Relaxed structures: P4bm Ba2TiSi2O8(110) on I-42d AgAlS2(110)

2 cells of Ba2TiSi2O8(110) on 3 of AgAlS2(110), with [001] along [001]; the film is strained by +0.3% and −0.3% in the plane and +0.1% along its normal. The learned potential PET-MAD placed the film on the substrate, for up to three pairs of terminations. DFT then relaxed up to 6 Å on each side of the interface, with the rest of the substrate held and the rest of the film rigid, and the same atoms of each slab alone.

The interface (27 Ag, 27 Al, 24 Ba, 96 O, 54 S, 24 Si and 12 Ti atoms), relaxed in r2SCAN+rVV10:
264
Lattice="-8.083 6.348 0 -3.4366 -12.696 0 0 0 50.4" pbc="T T F"
S -5.332 -8.868 6.957
S -6.881 -2.52 6.957
S -8.43 3.828 6.957
S -9.064 -5.472 7.62
S -2.53 -5.472 7.62
S -4.078 0.876 7.62
Ag -4.735 -6.707 7.937
Ag -6.284 -0.359 7.937
Ag -7.832 5.989 7.937
Al -7.003 -9.697 7.999
Al -8.552 -3.349 7.999
Al -2.018 -3.349 7.999
Ag -4.457 -9.421 9.256
S -8.45 -8.654 9.339
Ag -6.005 -3.073 9.256
S -9.999 -2.306 9.339
S -3.465 -2.306 9.339
Ag -7.554 3.275 9.256
Al -8.242 -6.403 9.478
Al -9.791 -0.055 9.478
Al -3.257 -0.055 9.478
S -6.131 -5.624 9.728
S -7.68 0.724 9.728
S -1.146 0.724 9.728
S -9.361 -5.723 11.335
S -2.827 -5.723 11.335
S -4.375 0.624 11.335
Al -11.514 -6.346 11.521
Al -4.98 -6.346 11.521
Ag -9.015 -3.208 11.531
Ag -2.48 -3.208 11.531
Al -6.529 0.001 11.521
Ag -4.029 3.14 11.531
S -5.097 -8.601 11.655
S -6.646 -2.252 11.655
S -8.195 4.096 11.655
S -4.337 -11.762 13.352
S -5.886 -5.415 13.352
S -7.435 0.933 13.352
Al -4.211 -9.522 13.53
Ag -8.252 -6.348 13.53
Ag -1.718 -6.348 13.53
Al -5.76 -3.174 13.53
Ag -3.267 0 13.53
Al -7.309 3.174 13.53
S -10.147 -2.52 13.708
S -3.613 -2.52 13.708
S -5.162 3.828 13.708
S -5.331 -8.868 15.37
S -6.88 -2.52 15.37
S -8.429 3.828 15.37
Ag -4.985 -6.348 15.548
Al -9.027 -3.174 15.548
Al -2.493 -3.174 15.548
Ag -6.534 0 15.548
Ag 0 0 15.548
Al -4.042 3.174 15.548
S -9.153 -5.415 15.726
S -2.619 -5.415 15.726
S -4.168 0.933 15.726
S -8.379 -8.588 17.388
S -9.927 -2.241 17.388
S -3.393 -2.241 17.388
Ag -4.211 -9.522 17.566
Al -8.252 -6.348 17.566
Al -1.718 -6.348 17.566
Ag -5.76 -3.174 17.566
Al -3.267 0 17.566
Ag -7.309 3.174 17.566
S -6.106 -5.694 17.744
S -7.654 0.654 17.744
S -1.12 0.654 17.744
S -4.474 0.639 19.347
Ag -7.283 -9.597 19.428
S -9.34 -5.584 19.398
Al -11.451 -6.306 19.543
S -2.756 -5.798 19.494
Ag -2.425 -3.338 19.476
Al -4.951 -6.291 19.624
Al -6.615 -0.102 19.571
S -8.212 4.14 19.708
S -5.05 -8.547 19.825
Ag -9.297 -2.9 19.846
S -6.762 -2.335 19.755
S -4.248 -11.656 21.36
Ag -3.189 0.244 21.438
S -7.526 0.877 21.386
Al -7.161 3.085 21.387
S -3.72 -2.332 21.474
Ag -8.225 -6.237 21.599
S -5.786 -5.464 21.586
S -5.059 3.839 21.578
Al -4.022 -9.381 21.657
Al -5.863 -3.215 21.66
S -10.082 -2.429 22.164
Al -2.363 -3.431 22.777
Ag -5.756 -0.087 22.848
Ag -11.152 -6.623 23.099
Ag -2.238 -6.577 23.222
S -8.357 3.648 23.233
S -6.883 -2.319 23.445
Al -4.001 3.082 23.393
S -5.277 -8.982 23.597
S -3.678 0.921 23.848
S -9.092 -5.626 23.984
Ag -4.867 -6.547 24.269
S -3.13 -4.571 24.398
Al -8.074 -3.644 24.836
O -4.862 3.791 24.756
O -0.8 0.203 25.145
Ti -4.889 -10.949 25.311
Ti -9.076 -7.479 25.42
O -2.787 -7.345 25.582
O -6.814 -4.516 25.63
O -3.505 -9.981 26.088
O -9.073 -2.948 26.136
Ba -1.306 -2.283 26.19
Si -2.522 -8.695 26.325
Ba -5.612 0.82 26.252
O -8.034 -6.709 26.674
Si -6.765 -5.639 26.745
O -5.462 -6.531 26.763
O -8.741 1.533 26.839
O -6.803 4.59 26.769
O -5.386 -1.703 26.907
O -2.452 1.656 26.879
Ba -3.231 -5.53 27.58
O -2.8 -8.318 27.97
O -3.077 -2.802 27.985
O -5.067 2.857 27.965
Si -4.297 -1.767 28.065
O -3.7 -0.191 28.131
O -7.147 -4.878 28.169
O -1.043 -0.341 28.192
Si -2.29 0.648 28.18
Si -6.302 3.835 28.176
Si -8.137 1.472 28.309
Ba -6.149 -8.591 28.387
Ba -10.209 -5.443 28.383
Ba -7.517 -2.102 28.416
O -6.91 0.46 28.464
O -7.633 3.022 28.671
O -9.524 -7.764 29.336
O -5.051 -1.859 29.519
O -9.264 1.252 29.466
O -2.352 1.609 29.485
Si -2.691 -8.594 29.609
O -5.561 -6.323 29.734
Si -6.78 -5.306 29.732
O -9.579 -3.305 29.723
O -4.11 -9.17 30.188
Ba -1.425 -2.36 30.261
Ba -5.082 0.976 30.29
O -2.409 -7.217 30.399
O -8.139 -5.893 30.412
O -6.538 -3.868 30.442
O -3.37 -11.774 31.167
Ti -4.746 -10.78 31.171
O -7.411 -8.6 31.167
Ti -8.787 -7.606 31.171
O -3.674 -3.842 31.179
Ti -5.049 -2.846 31.177
O -7.715 -0.668 31.179
Ti -9.09 0.328 31.177
O -4.424 -1.146 31.961
O -2.813 0.912 31.953
O -8.465 2.028 31.961
O -6.854 4.086 31.953
Ba -4.741 -6.926 32.102
Ba -8.782 -3.752 32.102
Si -3.084 -0.532 32.646
Si -7.125 2.642 32.646
O -1.813 -1.49 32.676
O -5.854 1.684 32.676
O -4.699 -9.82 32.892
O -8.741 -6.646 32.892
O -1.939 -6.29 32.888
O -5.981 -3.117 32.888
Si -3.736 -9.689 34.193
O -3.256 -8.097 34.196
O -6.495 -7.457 34.194
Si -7.777 -6.515 34.193
O -4.618 -5.061 34.194
O -7.298 -4.923 34.196
O -10.536 -4.283 34.194
Si -5.867 -4.076 34.193
Ba -2.296 -3.802 34.193
O -8.659 -1.887 34.194
Si -9.909 -0.902 34.193
Ba -6.338 -0.628 34.193
O -3.564 -0.162 34.193
Ba -3.736 2.662 34.196
O -7.606 3.012 34.193
Ba -7.777 5.836 34.196
O -4.698 -9.82 35.495
O -8.74 -6.646 35.495
O -1.937 -6.288 35.497
O -5.979 -3.114 35.497
O -1.813 -1.49 35.712
Si -3.084 -0.533 35.739
O -5.854 1.684 35.712
Si -7.125 2.641 35.739
Ba -4.742 -6.928 36.285
Ba -8.783 -3.754 36.285
O -4.423 -1.145 36.425
O -2.812 0.911 36.432
O -8.465 2.028 36.425
O -6.853 4.085 36.432
O -3.371 -11.777 37.218
Ti -4.746 -10.781 37.215
O -7.413 -8.603 37.218
Ti -8.787 -7.607 37.215
O -3.672 -3.839 37.206
Ti -5.048 -2.845 37.209
O -7.714 -0.665 37.206
Ti -9.09 0.329 37.209
O -4.089 -9.055 37.85
O -8.131 -5.881 37.85
O -2.49 -7.037 38.025
O -6.532 -3.863 38.025
Ba -1.334 -2.378 38.113
Ba -5.376 0.795 38.113
O -5.544 -6.279 38.601
O -9.586 -3.105 38.601
Si -2.774 -8.503 38.654
Si -6.816 -5.329 38.654
O -5.104 -1.921 38.973
O -9.145 1.253 38.973
O -5.38 -10.947 39.066
O -9.421 -7.774 39.066
O -3.48 -0.181 39.757
O -7.521 2.993 39.757
Ba -6.077 -8.497 39.857
Ba -10.118 -5.323 39.857
O -3.347 -8.434 40.207
O -7.389 -5.26 40.207
Si -4.121 -1.67 40.246
Si -2.119 0.604 40.167
Si -8.163 1.504 40.246
Si -6.161 3.778 40.167
O -2.915 -2.724 40.343
O -0.892 -0.399 40.292
O -6.956 0.451 40.343
O -4.933 2.775 40.292
Ba -3.352 -5.528 40.708
Ba -7.394 -2.354 40.708
O -5.547 -6.681 41.549
O -9.588 -3.507 41.549
O -4.843 -1.329 41.63
O -8.884 1.845 41.63
Si -2.578 -8.7 41.708
Si -6.62 -5.526 41.708
O -2.457 1.319 41.652
O -6.499 4.493 41.652
Ba -1.242 -2.129 42.145
Ba -5.283 1.045 42.145
O -2.132 -7.277 42.177
O -6.174 -4.103 42.177
O -3.875 -9.433 42.534
O -7.917 -6.259 42.534
Ti -4.794 -10.836 43.041
Ti -8.836 -7.663 43.041
O -3.855 -12.175 43.439
O -7.896 -9.001 43.439

The strained slab of P4bm Ba2TiSi2O8(110) alone (24 Ba, 96 O, 24 Si and 12 Ti atoms), relaxed in r2SCAN+rVV10:
156
Lattice="-8.083 6.348 0 -3.4366 -12.696 0 0 0 33.6" pbc="T T F"
O -1.872 1.455 7.157
O -7.212 -9.078 7.881
Ti -5.481 -9.979 8.211
O -7.848 -5.83 8.377
O -3.989 -8.945 8.609
Ti -7.96 -7.655 8.675
Ba -1.232 -2.233 9.086
Ba -5.124 0.916 9.134
O -5.354 -4.874 9.299
O -9.935 -0.989 9.504
Si -2.684 -8.694 9.584
Si -6.712 -5.568 9.574
O -6.086 4.62 9.636
O -9.812 -3.618 9.705
O -5.157 -1.565 9.712
O -9.059 1.753 9.671
O -2.46 1.794 9.832
O -6.645 -7.244 9.858
Ba -7.699 -2.124 10.728
Ba -3.316 -5.502 10.757
O -0.957 -0.316 10.767
O -2.937 -2.699 10.918
O -6.946 0.527 10.912
O -7.403 -4.998 10.992
Si -4.207 -1.72 10.987
Si -2.173 0.688 10.998
Si -8.178 1.547 10.984
O -3.476 -8.473 11.115
O -3.593 -0.132 11.134
O -4.973 2.698 11.111
Si -6.12 3.797 11.088
O -7.61 3.138 11.195
Ba -10.184 -5.36 11.41
Ba -6.114 -8.717 11.774
O -9.503 -7.845 12.302
O -5.029 -1.859 12.391
O -9.036 1.335 12.365
O -2.036 1.528 12.37
O -5.553 -6.24 12.53
Si -2.787 -8.498 12.616
Si -6.818 -5.27 12.559
O -9.578 -3.079 12.654
O -2.478 -7.018 13.225
Ba -1.269 -2.343 13.165
Ba -5.291 0.783 13.172
O -8.11 -5.901 13.348
O -6.527 -3.847 13.275
O -4.059 -9.063 13.485
O -3.357 -11.778 14.095
Ti -4.733 -10.784 14.098
O -7.399 -8.604 14.095
Ti -8.775 -7.609 14.098
O -3.661 -3.846 14.107
Ti -5.036 -2.849 14.104
O -7.703 -0.672 14.107
Ti -9.077 0.325 14.104
O -4.411 -1.149 14.889
O -2.8 0.908 14.88
O -8.453 2.024 14.889
O -6.841 4.082 14.88
Ba -4.728 -6.93 15.029
Ba -8.77 -3.756 15.029
O -1.8 -1.493 15.603
Si -3.071 -0.536 15.573
O -5.842 1.681 15.603
Si -7.113 2.638 15.573
O -4.686 -9.823 15.819
O -8.728 -6.649 15.819
O -1.926 -6.294 15.815
O -5.968 -3.12 15.815
Si -3.723 -9.693 17.12
O -3.243 -8.101 17.123
O -6.482 -7.46 17.121
Si -7.765 -6.519 17.12
O -4.605 -5.064 17.121
O -7.285 -4.927 17.123
O -10.523 -4.286 17.121
Si -5.855 -4.079 17.12
Ba -2.284 -3.806 17.12
O -8.647 -1.89 17.121
Si -9.896 -0.905 17.12
Ba -6.325 -0.632 17.12
O -3.551 -0.165 17.12
Ba -3.723 2.659 17.123
O -7.593 3.009 17.12
Ba -7.765 5.833 17.123
O -4.686 -9.824 18.422
O -8.727 -6.65 18.422
O -1.925 -6.292 18.424
O -5.966 -3.118 18.424
O -1.8 -1.494 18.639
O -5.842 1.68 18.639
Si -3.071 -0.536 18.666
Si -7.112 2.638 18.666
Ba -4.729 -6.931 19.212
Ba -8.771 -3.757 19.212
O -4.411 -1.149 19.352
O -2.799 0.908 19.359
O -8.452 2.025 19.352
O -6.841 4.082 19.359
O -3.359 -11.781 20.145
Ti -4.733 -10.784 20.142
O -7.4 -8.607 20.145
Ti -8.775 -7.61 20.142
O -3.66 -3.843 20.133
Ti -5.036 -2.849 20.136
O -7.701 -0.669 20.133
Ti -9.077 0.325 20.136
O -4.077 -9.059 20.777
O -8.118 -5.885 20.777
O -2.477 -7.04 20.952
O -6.519 -3.866 20.952
Ba -1.321 -2.382 21.04
Ba -5.363 0.792 21.04
O -5.532 -6.282 21.528
O -9.573 -3.108 21.528
Si -2.761 -8.506 21.581
Si -6.803 -5.332 21.581
O -5.091 -1.925 21.901
O -9.133 1.249 21.901
O -5.367 -10.951 21.993
O -9.409 -7.777 21.993
O -3.467 -0.185 22.685
O -7.509 2.989 22.685
Ba -6.064 -8.5 22.784
Ba -10.105 -5.326 22.784
O -3.334 -8.438 23.134
O -7.376 -5.263 23.134
Si -2.107 0.6 23.094
Si -6.148 3.774 23.094
Si -4.109 -1.673 23.173
O -0.879 -0.402 23.219
Si -8.15 1.501 23.173
O -4.92 2.772 23.219
O -2.902 -2.727 23.27
O -6.944 0.447 23.27
Ba -3.34 -5.531 23.635
Ba -7.381 -2.357 23.635
O -5.534 -6.685 24.476
O -9.576 -3.511 24.476
Si -2.566 -8.703 24.635
Si -6.607 -5.529 24.635
O -4.83 -1.333 24.557
O -2.445 1.316 24.579
O -8.872 1.841 24.557
O -6.486 4.49 24.579
O -2.12 -7.28 25.104
O -6.161 -4.106 25.104
Ba -1.229 -2.132 25.073
Ba -5.271 1.042 25.073
O -3.863 -9.437 25.461
O -7.904 -6.263 25.461
Ti -4.782 -10.84 25.968
Ti -8.823 -7.666 25.968
O -3.842 -12.178 26.366
O -7.884 -9.005 26.366
